Relaxed structures: R-3m BaNiF6(11-20) on P21/m TiS3(001)

3 cells of BaNiF6(11-20) on 5 of TiS3(001), with [1-102] along [1-10]; the film is strained by +1.2% and −3.3% in the plane and +0.9% along its normal. The learned potential PET-MAD placed the film on the substrate, for up to three pairs of terminations. DFT then relaxed up to 6 Å on each side of the interface, with the rest of the substrate held and the rest of the film rigid, and the same atoms of each slab alone.

The interface (15 Ba, 90 F, 15 Ni, 90 S and 30 Ti atoms), relaxed in r2SCAN+rVV10:
240
Lattice="3.4028 4.9879 0 -10.2085 9.9758 0 0 0 56" pbc="T T F"
S 0.845 1.92 6.506
S -2.547 4.876 6.502
S 0.856 4.876 6.502
S -5.961 6.908 6.506
S -2.558 6.908 6.506
S 0.845 6.908 6.506
S -9.353 9.864 6.502
S -5.95 9.864 6.502
S -2.547 9.864 6.502
S -5.961 11.896 6.506
Ti -0.851 0.904 8.002
Ti -4.253 5.892 8.002
Ti -0.851 5.892 8.002
Ti -7.656 10.88 8.002
Ti -4.253 10.88 8.002
S -0.85 3.399 8.902
S -7.656 8.387 8.902
S -4.253 8.387 8.902
S -0.85 8.387 8.902
S -7.656 13.374 8.902
S -5.954 5.888 9.766
S -2.551 5.888 9.766
S 0.852 5.888 9.766
S -9.357 10.876 9.766
S -5.954 10.876 9.766
Ti -2.552 3.394 10.662
Ti 0.851 3.394 10.662
Ti -5.955 8.382 10.662
Ti -2.552 8.382 10.662
Ti -5.955 13.37 10.662
S -0.851 2.369 12.15
S -4.254 4.398 12.178
S -0.851 4.398 12.178
S 2.552 4.398 12.178
S -4.254 7.357 12.15
S -0.851 7.357 12.15
S -7.656 9.386 12.178
S -4.254 9.386 12.178
S -7.656 12.345 12.15
S -4.253 12.345 12.15
S -2.552 3.06 15.239
S 0.851 3.06 15.239
S -5.955 6.018 15.212
S -2.552 6.018 15.212
S 0.851 6.018 15.212
S -5.955 8.047 15.239
S -2.552 8.047 15.239
S -9.358 11.006 15.212
S -5.955 11.006 15.212
S -5.955 13.035 15.239
Ti -0.851 2.034 16.728
Ti -4.253 7.022 16.728
Ti -0.851 7.022 16.728
Ti -7.656 12.01 16.728
Ti -4.254 12.01 16.728
S -4.253 4.531 17.625
S -0.851 4.532 17.625
S 2.552 4.531 17.625
S -7.656 9.519 17.625
S -4.254 9.519 17.625
S 0.851 2.034 18.501
S -5.955 7.022 18.501
S -2.552 7.022 18.501
S 0.851 7.022 18.501
S -5.955 12.009 18.501
Ti -2.552 4.531 19.398
Ti 0.851 4.531 19.398
Ti -9.358 9.519 19.398
Ti -5.955 9.519 19.398
Ti -2.552 9.519 19.398
S -0.851 3.506 20.887
S -4.254 5.535 20.915
S -0.851 5.535 20.915
S 2.552 5.535 20.915
S -7.656 8.494 20.887
S -4.253 8.494 20.887
S -0.851 8.494 20.887
S -7.656 10.523 20.915
S -4.254 10.523 20.915
S -7.656 13.481 20.887
S 0.851 2.167 23.949
S -5.955 7.155 23.949
S -2.552 7.155 23.949
S 0.851 7.155 23.949
S -5.955 12.143 23.949
S -2.552 4.196 23.976
S 0.851 4.196 23.976
S -9.358 9.184 23.976
S -5.955 9.184 23.976
S -2.552 9.184 23.976
Ti -0.851 3.171 25.465
Ti -7.656 8.159 25.465
Ti -4.254 8.159 25.465
Ti -0.851 8.159 25.465
Ti -7.656 13.147 25.465
S -7.658 10.664 26.35
S -4.247 10.67 26.345
S -4.247 5.671 26.36
S -0.848 5.658 26.367
S 2.548 5.661 26.365
S -2.55 3.168 27.236
S 0.854 3.171 27.243
S -5.954 8.164 27.231
S -2.552 8.159 27.229
S -5.955 13.153 27.238
Ti -2.547 5.657 28.143
Ti -9.354 10.655 28.139
Ti -5.946 10.678 28.12
Ti -2.555 10.674 28.127
Ti 0.852 5.656 28.153
S -4.248 9.623 29.541
S -0.856 1.718 29.585
S -4.276 4.637 29.599
S -0.859 6.698 29.598
S -7.617 9.626 29.564
S -0.849 4.668 29.708
S 2.573 4.682 29.705
S -4.245 6.672 29.662
S -7.661 11.648 29.65
S -4.255 11.646 29.694
F 0.915 6.563 32.121
F -3.648 8.219 32.147
F 0.365 1.814 32.246
F -0.748 8.491 32.246
F -8.209 9.858 32.155
F -5.357 10.127 32.289
F -3.106 10.46 33.234
F -1.949 3.797 33.273
F -7.633 12.101 33.252
Ni 0.183 7.539 33.409
Ni -4.366 9.205 33.43
Ni -8.909 10.866 33.435
F -1.097 6.302 33.493
Ba 0.73 4.213 33.581
Ba -3.808 5.879 33.611
F -5.628 7.957 33.568
Ba -4.951 12.527 33.608
F -6.784 14.623 33.559
F 1.147 6.626 34.612
F -3.363 8.319 34.614
F -7.928 9.968 34.634
F -0.572 8.468 34.735
F 0.556 1.853 34.752
F -5.1 10.146 34.764
F -0.726 4.131 35.86
F 2.053 4.303 35.934
F -5.272 5.783 35.86
F -2.469 5.977 35.927
F -7.021 7.629 35.935
F -6.408 12.435 35.863
F -4.824 7.969 37.049
Ba -0.963 1.742 37.134
Ni -1.537 5.066 37.143
F -0.284 6.312 37.06
Ni -6.079 6.724 37.145
Ba -2.096 8.392 37.147
F -9.364 9.633 37.054
Ba -6.637 10.053 37.143
Ni -7.215 13.375 37.145
F -2.785 3.817 37.207
F -3.921 10.461 37.222
F -8.459 12.123 37.221
F -0.625 4.162 38.37
F 2.182 4.342 38.402
F -5.162 5.825 38.37
F -2.355 6.004 38.402
F -6.892 7.667 38.402
F -6.297 12.475 38.37
F 1.03 6.652 39.529
F -3.507 8.314 39.529
F -8.044 9.977 39.529
F 0.424 1.841 39.561
F -0.711 8.492 39.561
F -5.248 10.155 39.561
F -1.974 3.845 40.762
Ba 0.75 4.25 40.792
Ba -3.788 5.912 40.792
F -1.057 6.316 40.821
Ni 0.185 7.575 40.793
F -5.594 7.979 40.821
Ni -4.352 9.237 40.793
F -3.108 10.495 40.762
Ni -8.889 10.9 40.793
F -7.646 12.158 40.762
Ba -4.922 12.563 40.792
F -6.729 14.629 40.821
F 1.076 6.656 42.027
F -3.461 8.319 42.027
F -7.998 9.981 42.027
F 0.481 1.848 42.059
F -0.653 8.498 42.059
F -5.19 10.161 42.059
F -0.671 4.158 43.187
F 2.125 4.335 43.218
F -5.208 5.82 43.187
F -2.412 5.998 43.218
F -6.949 7.66 43.218
F -6.342 12.471 43.187
Ni -1.513 5.077 44.447
F -0.264 6.355 44.354
Ni -6.05 6.739 44.447
F -4.802 8.017 44.354
F -9.339 9.68 44.354
Ni -7.184 13.39 44.447
Ba -0.95 1.761 44.469
F -2.77 3.835 44.451
Ba -2.084 8.411 44.469
Ba -6.621 10.074 44.469
F -3.904 10.486 44.451
F -8.441 12.149 44.451
F -0.599 4.162 45.693
F 2.212 4.354 45.723
F -5.136 5.824 45.693
F -2.325 6.016 45.723
F -6.862 7.679 45.723
F -6.27 12.475 45.693
F 0.419 1.864 46.93
F 0.965 6.623 46.88
F -3.572 8.286 46.88
F -0.715 8.515 46.93
F -8.109 9.949 46.88
F -5.252 10.178 46.93
Ba 0.766 4.262 48.076
Ba -3.771 5.924 48.076
Ni 0.202 7.602 48.133
Ni -4.335 9.264 48.133
Ni -8.872 10.927 48.133
Ba -4.906 12.575 48.076
F -1.925 3.838 48.18
F -1.048 6.351 48.183
F -5.585 8.013 48.183
F -3.059 10.488 48.18
F -7.596 12.151 48.18
F -6.72 14.664 48.183
F 1.033 6.688 49.391
F -3.505 8.351 49.391
F -8.042 10.014 49.391
F 0.596 1.872 49.473
F -0.538 8.523 49.473
F -5.076 10.185 49.473

The strained slab of R-3m BaNiF6(11-20) alone (15 Ba, 90 F and 15 Ni atoms), relaxed in r2SCAN+rVV10:
120
Lattice="3.4028 4.9879 0 -10.2085 9.9758 0 0 0 30.72" pbc="T T F"
F 0.993 6.646 6.734
F -3.544 8.309 6.734
F -8.081 9.971 6.734
F 0.462 1.898 6.808
F -0.672 8.549 6.808
F -5.209 10.212 6.808
F -1.901 3.858 7.901
F -3.035 10.509 7.901
F -7.572 12.172 7.901
Ni 0.228 7.609 7.99
Ni -4.309 9.272 7.99
Ni -8.847 10.935 7.99
Ba 0.791 4.283 8.099
Ba -3.747 5.945 8.099
F -1.048 6.376 8.056
F -5.586 8.038 8.057
Ba -4.881 12.596 8.099
F -6.72 14.689 8.057
F 1.155 6.689 9.218
F -3.383 8.352 9.218
F -7.92 10.014 9.218
F 0.572 1.9 9.294
F -0.562 8.551 9.294
F -5.099 10.213 9.294
F -0.653 4.196 10.43
F -5.19 5.859 10.43
F -6.325 12.509 10.43
F 2.133 4.361 10.481
F -2.404 6.024 10.481
F -6.941 7.687 10.481
F -0.233 6.368 11.642
F -4.77 8.031 11.642
F -9.307 9.693 11.642
Ba -0.909 1.796 11.668
Ni -1.483 5.119 11.699
Ni -6.021 6.782 11.699
Ba -2.043 8.447 11.668
Ba -6.58 10.109 11.668
Ni -7.155 13.432 11.699
F -2.729 3.869 11.754
F -3.863 10.519 11.754
F -8.4 12.182 11.754
F -0.58 4.21 12.924
F -5.117 5.873 12.924
F -6.251 12.524 12.924
F 2.228 4.39 12.956
F -2.309 6.053 12.956
F -6.847 7.715 12.956
F 0.469 1.89 14.114
F 1.076 6.7 14.083
F -3.461 8.363 14.083
F -0.665 8.54 14.114
F -7.998 10.025 14.083
F -5.203 10.203 14.114
F -1.929 3.893 15.316
Ba 0.795 4.298 15.345
Ba -3.742 5.96 15.345
Ni 0.231 7.623 15.346
Ni -4.306 9.286 15.346
F -3.063 10.544 15.316
Ni -8.844 10.948 15.346
F -7.6 12.206 15.316
Ba -4.877 12.611 15.345
F -1.012 6.364 15.374
F -5.549 8.027 15.374
F -6.683 14.678 15.374
F 0.526 1.896 16.613
F 1.121 6.704 16.581
F -3.416 8.367 16.581
F -0.608 8.547 16.613
F -7.953 10.03 16.581
F -5.145 10.209 16.613
F -0.626 4.206 17.74
F -5.163 5.869 17.74
F -6.297 12.519 17.74
F 2.17 4.384 17.771
F -2.367 6.046 17.771
F -6.904 7.709 17.771
F -0.219 6.403 18.907
F -4.756 8.066 18.907
F -9.293 9.728 18.907
Ba -0.904 1.809 19.023
F -2.725 3.884 19.004
Ni -1.467 5.125 19.001
Ni -6.005 6.788 19.001
Ba -2.039 8.46 19.023
Ba -6.576 10.122 19.023
F -3.859 10.534 19.004
F -8.396 12.197 19.004
Ni -7.139 13.438 19.001
F -0.554 4.21 20.246
F -5.091 5.873 20.246
F -6.225 12.523 20.246
F 2.258 4.402 20.276
F -2.28 6.065 20.276
F -6.817 7.727 20.276
F 1.011 6.672 21.433
F -3.527 8.335 21.433
F -8.064 9.997 21.433
F 0.465 1.913 21.483
F -0.67 8.563 21.483
F -5.207 10.226 21.483
Ba 0.811 4.31 22.629
Ba -3.726 5.973 22.629
Ba -4.86 12.623 22.629
F -1.88 3.886 22.733
F -1.003 6.399 22.736
Ni 0.248 7.65 22.686
F -5.54 8.062 22.736
Ni -4.29 9.313 22.686
F -3.014 10.537 22.733
Ni -8.827 10.976 22.686
F -7.551 12.199 22.733
F -6.674 14.712 22.736
F 1.078 6.737 23.944
F -3.459 8.399 23.944
F -7.996 10.062 23.944
F 0.641 1.92 24.026
F -0.493 8.571 24.026
F -5.03 10.234 24.026
